Relaxed structures from a DFT study of interstitial vanadium inside the layer in free-standing monolayer 2H-MoS2

They can include metastable forms and reference structures, such as a clean host or a free molecule. Learned potentials proposed many of the starting structures, and made any amorphous part.

A slab (Mo36S72V, charge -2, net moment 1 μB), relaxed in r2SCAN+rVV10:
109
Lattice="19.0338 0 0 -9.5169 16.4837 0 0 0 19" pbc="T T F"
S -0.002 2.105 7.763
S -7.693 15.428 7.763
S 7.685 15.425 7.762
S 6.342 1.832 7.917
S 9.514 1.831 7.911
S 12.687 1.831 7.916
S -1.605 4.623 7.927
S 1.6 4.623 7.927
S 4.758 4.575 7.917
S 7.93 4.577 7.911
S 11.099 4.577 7.911
S 14.271 4.575 7.917
S -3.178 7.337 7.908
S -0.003 7.342 7.907
S 3.172 7.337 7.908
S 6.343 7.323 7.912
S 9.514 7.322 7.911
S 12.685 7.323 7.911
S -4.751 10.061 7.908
S -1.585 10.073 7.906
S 1.578 10.073 7.906
S 4.745 10.061 7.908
S 7.93 10.07 7.917
S 11.098 10.07 7.917
S -6.315 12.781 7.927
S -3.159 12.809 7.907
S -0.003 12.813 7.906
S 3.152 12.808 7.907
S 6.308 12.78 7.926
S -4.712 15.556 7.927
S -1.576 15.561 7.908
S 1.569 15.561 7.907
S 4.705 15.556 7.926
S 3.163 1.825 7.956
S 15.867 1.824 7.956
S 9.514 12.828 7.956
V 9.511 16.478 8.474
Mo 4.759 2.747 9.476
Mo 7.931 2.747 9.466
Mo 11.098 2.747 9.465
Mo 14.269 2.746 9.475
Mo -1.595 2.812 9.491
Mo 1.591 2.812 9.491
Mo -3.186 5.521 9.47
Mo -0.003 5.536 9.473
Mo 3.18 5.521 9.47
Mo 6.345 5.494 9.466
Mo 9.514 5.492 9.464
Mo 12.683 5.493 9.465
Mo 4.755 8.239 9.464
Mo 7.928 8.236 9.466
Mo 11.1 8.236 9.466
Mo 14.273 8.24 9.464
Mo -1.588 8.25 9.464
Mo 1.582 8.25 9.464
Mo -6.328 10.963 9.47
Mo -3.165 10.982 9.464
Mo -0.003 10.986 9.462
Mo 3.159 10.982 9.464
Mo 6.321 10.962 9.469
Mo 9.514 10.984 9.475
Mo -7.878 13.696 9.491
Mo -4.723 13.712 9.473
Mo -1.58 13.728 9.464
Mo 1.574 13.727 9.464
Mo 4.716 13.711 9.473
Mo 7.871 13.694 9.491
Mo -6.285 16.454 9.491
Mo -3.144 16.476 9.47
Mo -0.003 16.481 9.464
Mo 3.138 16.476 9.469
Mo 6.279 16.452 9.491
Mo 9.512 16.479 10.556
S 3.177 1.833 11.016
S 6.351 1.832 11.023
S 9.514 1.83 11.017
S 12.677 1.832 11.022
S 15.852 1.832 11.015
S -1.612 4.645 11.029
S 1.607 4.646 11.029
S 4.763 4.583 11.023
S 7.931 4.578 11.018
S 11.097 4.578 11.018
S 14.266 4.582 11.023
S -3.179 7.343 11.023
S 3.173 7.344 11.023
S 6.343 7.323 11.018
S 9.514 7.32 11.018
S 12.685 7.323 11.017
S -0.003 7.352 11.027
S -4.746 10.057 11.023
S -1.583 10.074 11.02
S 1.577 10.074 11.02
S 4.74 10.057 11.023
S 7.926 10.062 11.023
S 11.102 10.062 11.023
S -6.299 12.764 11.029
S -3.15 12.804 11.026
S -0.003 12.811 11.02
S 3.144 12.803 11.026
S 6.291 12.763 11.028
S 9.514 12.811 11.015
S -4.689 15.551 11.029
S -1.57 15.559 11.023
S 1.563 15.559 11.022
S 4.682 15.55 11.028
S -0.002 2.173 11.237
S -7.634 15.394 11.237
S 7.626 15.391 11.238

A slab (Mo36S72V, charge -2, net moment 3 μB), relaxed in r2SCAN+rVV10:
109
Lattice="19.0338 0 0 -9.5169 16.4837 0 0 0 19" pbc="T T F"
S -7.348 15.408 7.613
S 7.349 15.408 7.613
V 9.517 15.692 7.945
S 9.518 7.33 8.049
S 7.913 10.093 8.007
S 11.122 10.093 8.007
S -6.215 12.77 8.005
S 6.216 12.77 8.005
S 9.518 12.963 7.952
S 6.366 1.835 8.124
S 9.518 1.831 8.139
S 12.669 1.835 8.124
S 3.168 1.86 8.112
S 15.868 1.859 8.112
S -1.573 4.571 8.102
S 1.575 4.571 8.103
S 4.76 4.577 8.097
S 7.933 4.577 8.098
S 11.102 4.577 8.097
S 14.275 4.577 8.097
S -3.155 7.322 8.081
S 0.001 7.32 8.095
S 3.157 7.322 8.081
S 6.334 7.327 8.062
S 12.701 7.327 8.062
S -4.711 10.062 8.062
S -1.566 10.069 8.097
S 1.568 10.069 8.097
S 4.712 10.062 8.062
S -3.106 12.813 8.096
S 0.001 12.819 8.127
S 3.107 12.813 8.096
S -4.606 15.572 8.101
S -1.55 15.569 8.144
S 1.551 15.569 8.144
S 4.608 15.572 8.101
S 0.001 1.659 8.202
Mo 9.518 11.044 9.519
Mo -7.797 13.743 9.484
Mo 7.798 13.743 9.484
Mo -3.171 5.506 9.645
Mo 3.173 5.506 9.645
Mo 6.349 5.512 9.639
Mo 9.518 5.519 9.635
Mo 12.687 5.512 9.639
Mo -4.748 8.244 9.623
Mo -1.582 8.241 9.65
Mo 1.583 8.241 9.65
Mo 4.75 8.244 9.623
Mo 7.933 8.272 9.588
Mo 11.102 8.272 9.588
Mo -6.314 10.987 9.586
Mo -3.15 10.981 9.648
Mo 3.151 10.981 9.648
Mo 6.316 10.987 9.586
Mo -4.7 13.716 9.627
Mo 4.701 13.716 9.627
Mo -6.266 16.457 9.582
Mo 6.267 16.457 9.582
Mo 6.398 0.008 9.695
Mo 9.518 0.005 9.711
Mo 12.637 0.008 9.695
Mo -1.569 2.773 9.692
Mo 1.57 2.773 9.692
Mo 4.771 2.755 9.663
Mo 7.936 2.765 9.679
Mo 11.099 2.765 9.679
Mo 14.264 2.755 9.663
Mo 0.001 5.504 9.662
Mo 0.001 10.98 9.671
Mo -1.566 13.728 9.691
Mo 1.567 13.728 9.691
Mo 0.001 0.094 10.038
S 9.518 12.907 11.005
S 7.963 10.13 11.109
S 11.073 10.13 11.109
S -6.336 12.811 11.138
S 6.337 12.811 11.138
S 3.185 1.802 11.188
S 15.851 1.802 11.188
S 6.348 1.856 11.238
S 9.518 1.86 11.247
S 12.687 1.856 11.238
S -1.603 4.615 11.222
S 1.605 4.615 11.222
S 4.763 4.598 11.201
S 7.935 4.621 11.206
S 11.1 4.621 11.206
S 14.272 4.598 11.201
S -3.18 7.334 11.196
S 0.001 7.331 11.213
S 3.182 7.334 11.196
S 6.363 7.363 11.169
S 9.518 7.379 11.155
S 12.672 7.363 11.169
S -4.767 10.074 11.175
S -1.588 10.059 11.217
S 1.589 10.059 11.217
S 4.768 10.074 11.175
S -3.165 12.799 11.221
S 0.001 12.797 11.248
S 3.166 12.799 11.221
S -7.807 15.488 11.172
S 7.809 15.488 11.172
S -4.734 15.556 11.195
S 4.735 15.556 11.195
S -1.573 15.559 11.266
S 1.574 15.559 11.266
S 0.001 2.037 11.387

A slab (Mo36S72V, charge -2, net moment 1 μB), relaxed in r2SCAN+rVV10:
109
Lattice="19.0338 0 0 -9.5169 16.4837 0 0 0 19" pbc="T T F"
S -0.001 2.176 7.762
S -7.634 15.394 7.763
S 7.628 15.392 7.762
S 3.178 1.834 7.985
S 6.352 1.832 7.978
S 9.515 1.831 7.984
S 12.679 1.832 7.978
S 15.853 1.833 7.985
S -1.611 4.647 7.972
S 1.607 4.647 7.972
S 4.763 4.583 7.978
S 7.932 4.579 7.983
S 11.098 4.579 7.983
S 14.267 4.583 7.978
S -3.178 7.344 7.979
S 3.174 7.344 7.979
S 6.344 7.324 7.984
S 9.515 7.32 7.983
S 12.686 7.324 7.984
S -0.002 7.354 7.975
S -4.745 10.058 7.979
S -1.582 10.075 7.982
S 1.578 10.075 7.982
S 4.741 10.058 7.979
S 7.927 10.062 7.978
S 11.103 10.062 7.978
S -6.298 12.764 7.972
S -3.149 12.804 7.975
S -0.002 12.812 7.982
S 3.145 12.804 7.975
S 6.293 12.763 7.972
S 9.515 12.811 7.985
S -4.688 15.551 7.972
S -1.569 15.56 7.979
S 1.564 15.56 7.979
S 4.684 15.551 7.972
Mo 9.513 16.482 8.444
Mo 4.76 2.747 9.526
Mo 7.931 2.748 9.536
Mo 11.099 2.748 9.536
Mo 14.271 2.747 9.525
Mo -1.593 2.813 9.51
Mo 1.591 2.814 9.51
Mo -3.185 5.522 9.532
Mo -0.002 5.537 9.528
Mo 3.181 5.522 9.532
Mo 6.346 5.494 9.536
Mo 9.515 5.493 9.537
Mo 12.684 5.494 9.536
Mo 4.756 8.24 9.538
Mo 7.93 8.237 9.536
Mo 11.1 8.237 9.536
Mo 14.274 8.24 9.538
Mo -1.587 8.251 9.537
Mo 1.583 8.251 9.537
Mo -6.327 10.963 9.532
Mo -3.164 10.982 9.538
Mo -0.002 10.987 9.54
Mo 3.16 10.982 9.537
Mo 6.323 10.963 9.532
Mo 9.515 10.983 9.526
Mo -7.877 13.696 9.51
Mo -4.722 13.713 9.528
Mo -1.579 13.728 9.538
Mo 1.575 13.728 9.537
Mo 4.718 13.712 9.528
Mo 7.873 13.695 9.509
Mo -6.285 16.454 9.51
Mo -3.144 16.477 9.532
Mo -0.002 16.481 9.538
Mo 3.14 16.477 9.532
Mo 6.281 16.452 9.51
V 19.03 -0.001 10.526
S 3.162 1.825 11.044
S 15.868 1.824 11.044
S 9.515 12.828 11.044
S 6.342 1.832 11.085
S 9.515 1.832 11.09
S 12.688 1.832 11.084
S -1.604 4.624 11.074
S 1.601 4.624 11.074
S 4.758 4.575 11.085
S 7.93 4.578 11.09
S 11.1 4.578 11.09
S 14.272 4.575 11.084
S -3.178 7.338 11.094
S -0.002 7.343 11.094
S 3.174 7.338 11.094
S 6.344 7.323 11.09
S 9.515 7.322 11.09
S 12.686 7.323 11.09
S -4.751 10.062 11.094
S -1.584 10.074 11.096
S 1.58 10.074 11.096
S 4.746 10.062 11.094
S 7.931 10.071 11.085
S 11.099 10.071 11.085
S -6.314 12.782 11.074
S -3.158 12.809 11.094
S -0.002 12.814 11.096
S 3.154 12.809 11.094
S 6.31 12.781 11.074
S -4.712 15.557 11.074
S -1.575 15.562 11.094
S 1.571 15.562 11.094
S 4.707 15.556 11.074
S -0.001 2.108 11.238
S -7.694 15.428 11.237
S 7.688 15.426 11.238

A slab (Mo36S72V, net moment 5 μB), relaxed in r2SCAN+rVV10:
109
Lattice="19.0338 0 0 -9.5169 16.4837 0 0 0 19" pbc="T T F"
S 0 1.814 7.341
S 3.171 1.83 7.297
S 6.341 1.832 7.276
S 9.517 1.832 7.268
S 12.693 1.832 7.277
S 15.863 1.83 7.298
S -1.586 4.571 7.286
S 1.586 4.571 7.286
S 4.757 4.575 7.276
S 7.93 4.578 7.268
S 11.104 4.578 7.268
S 14.277 4.575 7.277
S -3.172 7.324 7.269
S 0 7.321 7.272
S 3.172 7.325 7.268
S 6.346 7.325 7.268
S 9.517 7.327 7.268
S 12.689 7.325 7.268
S -4.759 10.074 7.269
S -1.586 10.073 7.265
S 1.587 10.073 7.265
S 4.76 10.074 7.269
S 7.933 10.076 7.277
S 11.101 10.076 7.277
S -6.35 12.824 7.286
S -3.177 12.823 7.272
S 0 12.821 7.265
S 3.177 12.823 7.272
S 6.351 12.824 7.286
S 9.517 12.822 7.297
S -7.945 15.576 7.341
S -4.765 15.571 7.286
S -1.587 15.568 7.269
S 1.588 15.568 7.269
S 4.765 15.571 7.286
S 7.946 15.576 7.341
Mo 6.352 -0.001 8.832
Mo 9.517 -0.001 8.823
Mo 12.683 -0.001 8.832
Mo 7.933 2.748 8.826
Mo 11.101 2.748 8.826
Mo 4.765 2.75 8.842
Mo 14.27 2.75 8.843
Mo -3.175 5.501 8.832
Mo 0 5.498 8.839
Mo 3.175 5.501 8.832
Mo 6.347 5.496 8.826
Mo 9.517 5.494 8.823
Mo 12.688 5.496 8.826
Mo -4.758 8.242 8.823
Mo -1.586 8.243 8.824
Mo 1.586 8.243 8.823
Mo 4.758 8.242 8.823
Mo 7.931 8.239 8.826
Mo 11.104 8.239 8.826
Mo -6.34 10.983 8.832
Mo -3.17 10.988 8.824
Mo 0 10.989 8.821
Mo 3.171 10.988 8.824
Mo 6.341 10.983 8.832
Mo 9.517 10.982 8.842
Mo -4.755 13.734 8.839
Mo -1.584 13.735 8.824
Mo 1.585 13.735 8.824
Mo 4.756 13.734 8.839
Mo 0 0 8.896
Mo 3.192 0.01 8.86
Mo 15.842 0.01 8.86
Mo 1.605 2.759 8.86
Mo 17.429 2.759 8.86
Mo 7.93 13.714 8.86
Mo 11.104 13.714 8.86
S 3.192 1.843 10.413
S 6.357 1.832 10.388
S 9.517 1.831 10.381
S 12.678 1.832 10.389
S 15.842 1.843 10.414
S -1.595 4.605 10.399
S 1.596 4.605 10.399
S 4.765 4.588 10.388
S 7.933 4.58 10.38
S 11.101 4.58 10.38
S 14.269 4.588 10.389
S -3.173 7.334 10.382
S 0 7.336 10.384
S 3.174 7.334 10.382
S 6.344 7.326 10.38
S 9.517 7.323 10.38
S 12.69 7.326 10.381
S -4.752 10.068 10.382
S -1.584 10.074 10.378
S 1.584 10.074 10.378
S 4.752 10.068 10.382
S 7.926 10.062 10.388
S 11.108 10.062 10.388
S -6.327 12.799 10.399
S -3.164 12.815 10.384
S 0 12.818 10.378
S 3.164 12.815 10.384
S 6.327 12.799 10.399
S 9.517 12.798 10.413
S -4.731 15.563 10.399
S -1.578 15.564 10.382
S 1.579 15.564 10.382
S 4.731 15.563 10.4
S 0 1.926 10.494
S -7.848 15.52 10.494
S 7.849 15.52 10.495
V 0.001 0 11.735

A slab (Mo36S72V, net moment 5 μB), relaxed in HSE06:
109
Lattice="18.902 0 0 -9.451 16.3696 0 0 0 19" pbc="T T F"
S 0.001 1.804 7.341
S 3.149 1.817 7.302
S 6.298 1.819 7.278
S 9.452 1.819 7.269
S 12.606 1.82 7.279
S 15.754 1.817 7.302
S -1.575 4.538 7.289
S 1.576 4.538 7.289
S 4.724 4.543 7.278
S 7.876 4.547 7.27
S 11.027 4.547 7.27
S 14.178 4.544 7.278
S -3.15 7.274 7.27
S 0 7.269 7.274
S 3.15 7.273 7.27
S 6.301 7.275 7.269
S 9.451 7.276 7.27
S 12.601 7.275 7.27
S -4.727 10.005 7.27
S -1.576 10.003 7.267
S 1.576 10.003 7.267
S 4.726 10.004 7.27
S 7.878 10.006 7.278
S 11.023 10.007 7.278
S -6.308 12.736 7.288
S -3.156 12.735 7.274
S 0 12.732 7.267
S 3.156 12.735 7.274
S 6.308 12.735 7.288
S 9.451 12.734 7.302
S -7.889 15.467 7.341
S -4.731 15.465 7.289
S -1.575 15.461 7.27
S 1.577 15.46 7.27
S 4.733 15.465 7.289
S 7.889 15.466 7.341
Mo 6.309 -0.001 8.826
Mo 9.452 -0.001 8.817
Mo 12.595 -0.001 8.826
Mo 4.733 2.732 8.836
Mo 7.879 2.729 8.819
Mo 11.025 2.729 8.819
Mo 14.171 2.732 8.837
Mo -3.153 5.463 8.826
Mo 0 5.459 8.833
Mo 3.153 5.462 8.825
Mo 6.303 5.458 8.819
Mo 9.451 5.456 8.816
Mo 12.6 5.458 8.819
Mo -4.725 8.185 8.817
Mo -1.575 8.186 8.817
Mo 1.575 8.186 8.817
Mo 4.725 8.185 8.817
Mo 7.875 8.182 8.819
Mo 11.026 8.182 8.819
Mo -6.297 10.907 8.826
Mo -3.149 10.912 8.817
Mo 0 10.913 8.814
Mo 3.148 10.912 8.817
Mo 6.296 10.907 8.826
Mo 9.45 10.905 8.836
Mo -4.723 13.64 8.833
Mo -1.573 13.64 8.817
Mo 1.574 13.64 8.817
Mo 4.723 13.64 8.833
Mo -0.001 0 8.878
Mo 3.171 0.008 8.856
Mo 15.733 0.008 8.856
Mo 1.594 2.74 8.856
Mo 17.31 2.74 8.856
Mo 7.874 13.619 8.856
Mo 11.029 13.619 8.856
S 3.172 1.83 10.398
S 6.315 1.82 10.374
S 9.452 1.818 10.366
S 12.59 1.82 10.374
S 15.732 1.83 10.398
S 7.879 4.548 10.365
S 11.024 4.549 10.365
S -1.586 4.574 10.385
S 1.586 4.573 10.385
S 4.733 4.557 10.374
S 14.17 4.558 10.374
S -3.151 7.284 10.368
S 0 7.284 10.369
S 3.151 7.283 10.367
S 6.3 7.275 10.365
S 9.451 7.272 10.365
S 12.602 7.276 10.366
S -4.719 9.999 10.368
S -1.573 10.005 10.363
S 1.573 10.004 10.363
S 4.718 9.998 10.367
S 7.87 9.991 10.374
S 11.031 9.992 10.374
S -6.282 12.709 10.386
S -3.142 12.727 10.369
S 0 12.729 10.364
S 3.142 12.727 10.369
S 6.282 12.709 10.386
S 9.451 12.708 10.398
S -4.696 15.456 10.386
S -1.566 15.457 10.368
S 1.568 15.457 10.368
S 4.698 15.456 10.385
S 0.001 1.925 10.484
S -7.784 15.407 10.484
S 7.784 15.406 10.483
V 0 0.001 11.733

A slab (Mo36S72V, net moment 1 μB), relaxed in HSE06:
109
Lattice="18.902 0 0 -9.451 16.3696 0 0 0 19" pbc="T T F"
S -7.652 15.329 7.846
S -1.584 4.787 7.86
S -3.169 7.347 7.944
S 0.018 7.347 7.944
S 3.158 7.284 7.95
S -4.714 10.004 7.942
S -1.574 10.021 7.943
S 1.567 10.007 7.943
S 4.721 9.991 7.95
S -6.241 12.671 7.944
S -3.13 12.719 7.944
S -0.015 12.72 7.943
S 3.097 12.679 7.944
S 4.512 15.346 7.86
S -4.644 15.437 7.944
S -1.571 15.448 7.943
S 1.503 15.439 7.944
S 3.17 1.814 7.959
S 6.312 1.821 7.951
S 9.44 1.822 7.951
S 12.581 1.817 7.959
S 15.767 1.809 7.997
S -0.042 1.883 7.995
S 1.582 4.57 7.961
S 4.73 4.55 7.955
S 7.874 4.551 7.951
S 11.018 4.551 7.954
S 14.167 4.563 7.959
S 6.303 7.272 7.951
S 9.446 7.273 7.95
S 12.592 7.282 7.951
S 7.874 9.996 7.955
S 11.029 9.991 7.951
S 6.283 12.713 7.961
S 9.464 12.715 7.959
S 7.799 15.463 7.996
V 17.379 0.878 9.501
Mo 4.739 2.725 9.501
Mo 7.876 2.735 9.5
Mo 11.011 2.727 9.5
Mo 14.144 2.746 9.5
Mo 1.613 2.75 9.501
Mo -1.573 3.169 9.501
Mo 3.156 5.473 9.501
Mo 6.304 5.458 9.501
Mo 9.445 5.459 9.5
Mo 12.594 5.468 9.5
Mo -3.167 5.555 9.5
Mo 0.006 5.557 9.5
Mo -4.737 8.212 9.5
Mo -1.575 8.227 9.5
Mo 1.587 8.213 9.5
Mo 4.73 8.181 9.501
Mo 7.875 8.179 9.501
Mo 11.019 8.18 9.5
Mo -6.277 10.881 9.5
Mo -3.142 10.913 9.5
Mo -0.005 10.915 9.5
Mo 3.131 10.887 9.5
Mo 6.288 10.898 9.5
Mo 9.459 10.901 9.5
Mo -7.788 13.565 9.5
Mo -4.684 13.616 9.5
Mo -1.572 13.633 9.5
Mo 1.538 13.618 9.5
Mo 4.641 13.584 9.5
Mo 7.875 13.595 9.501
Mo -9.01 16.113 9.5
Mo 5.918 16.146 9.501
Mo -6.193 16.33 9.5
Mo 3.055 16.333 9.5
Mo -3.112 16.363 9.5
Mo -0.03 16.365 9.5
S 3.17 1.813 11.042
S 6.312 1.821 11.05
S 9.44 1.822 11.05
S 12.581 1.817 11.041
S 15.767 1.809 11.005
S -0.043 1.884 11.006
S 1.582 4.57 11.04
S 4.73 4.55 11.046
S 11.018 4.551 11.046
S 14.167 4.563 11.041
S 12.592 7.282 11.05
S 7.874 9.996 11.046
S 11.029 9.991 11.05
S 6.283 12.713 11.04
S 9.465 12.716 11.042
S 7.798 15.463 11.006
S 7.875 4.551 11.05
S -1.584 4.788 11.141
S -3.169 7.347 11.056
S 0.018 7.347 11.057
S 3.158 7.284 11.051
S 6.304 7.272 11.05
S 9.446 7.273 11.05
S -4.714 10.004 11.058
S -1.574 10.021 11.057
S 1.567 10.007 11.058
S 4.721 9.991 11.051
S -6.241 12.671 11.057
S -3.13 12.719 11.057
S -0.015 12.72 11.057
S 3.097 12.679 11.057
S 4.512 15.346 11.141
S -4.644 15.437 11.057
S -1.571 15.448 11.058
S 1.503 15.439 11.056
S -7.652 15.33 11.154

A slab (Mo36S72V, charge +1), relaxed in rev-vdW-DF2:
109
Lattice="19.0201 0 0 -9.5101 16.4719 0 0 0 19" pbc="T T F"
S -1.584 4.801 7.825
S -7.729 15.444 7.828
S 4.562 15.444 7.826
S 3.194 1.828 7.939
S 6.352 1.835 7.93
S 9.499 1.835 7.929
S 12.658 1.828 7.937
S 1.596 4.596 7.938
S 4.765 4.58 7.934
S 7.926 4.581 7.929
S 11.087 4.581 7.933
S 14.256 4.596 7.936
S 3.181 7.328 7.929
S 6.345 7.319 7.929
S 9.507 7.319 7.929
S 12.671 7.329 7.928
S -3.188 7.388 7.924
S 0.02 7.387 7.924
S -4.748 10.071 7.923
S -1.584 10.084 7.924
S 1.58 10.07 7.923
S 4.755 10.054 7.929
S 7.926 10.057 7.934
S 11.097 10.055 7.929
S -6.292 12.763 7.927
S -3.154 12.803 7.925
S -0.014 12.803 7.924
S 3.123 12.762 7.926
S 6.328 12.793 7.939
S 9.524 12.793 7.939
S -4.687 15.54 7.927
S -1.584 15.55 7.924
S 1.519 15.54 7.925
S 0 1.829 7.972
S 15.853 1.829 7.971
S 7.927 15.558 7.973
Mo 6.37 0 9.501
Mo 9.482 0 9.5
V 17.436 0.916 9.5
Mo 4.772 2.746 9.501
Mo 11.08 2.746 9.499
Mo 1.625 2.768 9.5
Mo 7.926 2.753 9.5
Mo 14.227 2.768 9.499
Mo -1.584 3.197 9.499
Mo 3.179 5.505 9.5
Mo 6.346 5.494 9.5
Mo 9.506 5.494 9.5
Mo 12.673 5.505 9.499
Mo -3.179 5.578 9.498
Mo 0.011 5.578 9.499
Mo 4.763 8.232 9.5
Mo 7.926 8.23 9.501
Mo 11.089 8.232 9.5
Mo -4.768 8.262 9.5
Mo -1.584 8.273 9.499
Mo 1.6 8.262 9.5
Mo -6.324 10.956 9.501
Mo -3.165 10.984 9.501
Mo -0.003 10.984 9.5
Mo 3.156 10.956 9.5
Mo 6.333 10.967 9.501
Mo 9.519 10.968 9.501
Mo -7.854 13.675 9.502
Mo -4.722 13.709 9.502
Mo -1.584 13.722 9.501
Mo 1.554 13.708 9.5
Mo 4.685 13.675 9.5
Mo 7.926 13.682 9.501
Mo -9.118 16.247 9.501
Mo 5.951 16.247 9.5
Mo -6.258 16.437 9.502
Mo 3.09 16.437 9.5
S -0.001 1.83 11.028
S 15.852 1.83 11.027
S 7.926 15.559 11.028
S 3.193 1.829 11.063
S 6.353 1.836 11.072
S 9.5 1.835 11.071
S 12.659 1.829 11.061
S 1.595 4.596 11.062
S 4.764 4.581 11.067
S 7.926 4.581 11.072
S 11.088 4.581 11.066
S 14.257 4.596 11.061
S 3.181 7.328 11.071
S 6.345 7.319 11.072
S 9.507 7.318 11.072
S 12.671 7.328 11.071
S -3.188 7.387 11.074
S 0.02 7.387 11.074
S -4.748 10.069 11.077
S -1.584 10.083 11.076
S 1.58 10.07 11.077
S 4.754 10.054 11.072
S 7.926 10.057 11.067
S 11.098 10.054 11.072
S -6.291 12.762 11.076
S -3.154 12.803 11.077
S -0.014 12.803 11.077
S 3.123 12.762 11.075
S 6.328 12.793 11.063
S 9.524 12.793 11.064
S -4.687 15.541 11.076
S 1.52 15.541 11.075
S -1.584 15.55 11.078
S -1.584 4.801 11.172
S -7.729 15.445 11.175
S 4.562 15.445 11.174

A slab (Mo36S72V, net moment 1 μB), relaxed in rev-vdW-DF2:
109
Lattice="19.0201 0 0 -9.5101 16.4719 0 0 0 19" pbc="T T F"
S 0 2.187 7.771
S -7.616 15.378 7.77
S 7.618 15.38 7.771
S 3.178 1.835 7.968
S 6.353 1.836 7.955
S 9.511 1.833 7.96
S 12.668 1.836 7.956
S 15.842 1.835 7.969
S 4.766 4.584 7.955
S 7.929 4.578 7.959
S 11.091 4.578 7.96
S 14.255 4.584 7.956
S -1.614 4.655 7.954
S 1.614 4.654 7.953
S -3.174 7.343 7.955
S 3.175 7.343 7.955
S 6.343 7.32 7.96
S 9.51 7.316 7.959
S 12.678 7.319 7.96
S 0 7.353 7.952
S -4.738 10.051 7.954
S -1.579 10.069 7.957
S 1.58 10.07 7.957
S 4.739 10.051 7.955
S 7.924 10.053 7.955
S 11.097 10.053 7.955
S -6.286 12.747 7.953
S 6.287 12.748 7.953
S -3.142 12.796 7.951
S 0.001 12.805 7.957
S 3.143 12.796 7.951
S 9.51 12.802 7.968
S -4.672 15.543 7.953
S 4.673 15.543 7.954
S -1.563 15.55 7.954
S 1.564 15.55 7.955
Mo 0.001 0.001 8.474
Mo 6.379 0 9.524
Mo 9.511 0 9.529
Mo 12.642 0 9.524
Mo 7.929 2.75 9.528
Mo 11.091 2.75 9.528
Mo -1.581 2.82 9.507
Mo 1.581 2.82 9.507
Mo 4.765 2.751 9.519
Mo 14.256 2.751 9.52
Mo -3.189 5.525 9.525
Mo 0 5.539 9.521
Mo 3.189 5.525 9.524
Mo 6.346 5.492 9.528
Mo 9.51 5.491 9.529
Mo 12.675 5.492 9.528
Mo -4.755 8.236 9.529
Mo -1.585 8.249 9.529
Mo 1.585 8.249 9.529
Mo 4.756 8.236 9.529
Mo 7.927 8.231 9.528
Mo 11.094 8.231 9.528
Mo -6.32 10.948 9.524
Mo 6.321 10.948 9.524
Mo -3.158 10.975 9.528
Mo 0 10.981 9.53
Mo 3.159 10.975 9.529
Mo 9.51 10.97 9.519
Mo -7.858 13.692 9.506
Mo -4.713 13.703 9.521
Mo -1.573 13.72 9.528
Mo 1.574 13.72 9.529
Mo 4.714 13.703 9.521
Mo 7.859 13.693 9.507
Mo -6.277 16.431 9.506
Mo 6.278 16.432 9.507
V 0.002 0.001 10.548
S 3.165 1.827 11.052
S 6.345 1.835 11.093
S 9.51 1.834 11.097
S 12.676 1.835 11.094
S 15.855 1.828 11.052
S -1.608 4.636 11.082
S 1.609 4.635 11.082
S 4.762 4.577 11.093
S 7.928 4.577 11.097
S 11.093 4.577 11.098
S 14.259 4.578 11.094
S -3.174 7.338 11.101
S 0 7.345 11.102
S 3.174 7.338 11.101
S 6.343 7.319 11.097
S 9.51 7.318 11.097
S 12.677 7.32 11.097
S -4.742 10.055 11.101
S -1.58 10.069 11.102
S 1.581 10.069 11.102
S 4.743 10.055 11.101
S 7.928 10.06 11.093
S 11.094 10.06 11.093
S -6.299 12.761 11.082
S -3.149 12.8 11.101
S 0 12.807 11.102
S 3.15 12.8 11.101
S 6.301 12.762 11.082
S 9.511 12.817 11.052
S -4.691 15.547 11.082
S 4.692 15.547 11.082
S -1.568 15.552 11.101
S 1.569 15.552 11.101
S 0 2.132 11.23
S -7.663 15.405 11.23
S 7.665 15.406 11.23
